Relaxed crystal structures

LuIn3O6 (I212121), relaxed in r2SCAN:
{"group": "I2_12_12_1", "cell": {"a": 10.23, "b": 10.221, "c": 10.219}, "sites": [["Lu", "4a", 0.4675, 0, 0.25], ["Lu", "4b", 0.25, 0.9655, 0], ["In", "4a", 0.9662, 0, 0.25], ["In", "4b", 0.25, 0.4664, 0], ["In", "4c", 0, 0.25, 0.4655], ["In", "4c", 0, 0.25, 0.9671], ["In", "8d", 0.2489, 0.252, 0.2482], ["O", "8d", 0.3914, 0.1559, 0.3811], ["O", "8d", 0.378, 0.3907, 0.1526], ["O", "8d", 0.154, 0.3819, 0.3902], ["O", "8d", 0.6076, 0.8471, 0.618], ["O", "8d", 0.6179, 0.6111, 0.8435], ["O", "8d", 0.8465, 0.6215, 0.6088]]}

LuIn3O6 (R-3), relaxed in r2SCAN:
{"group": "R-3", "cell": {"a": 5.549, "c": 29.273}, "sites": [["Lu", "6c", 0, 0, 0.3202], ["In", "6c", 0, 0, 0.0725], ["In", "6c", 0, 0, 0.1783], ["In", "6c", 0, 0, 0.4287], ["O", "18f", 0.7024, 0.0005, 0.1253], ["O", "18f", 0.2986, 0.0076, 0.3756]]}
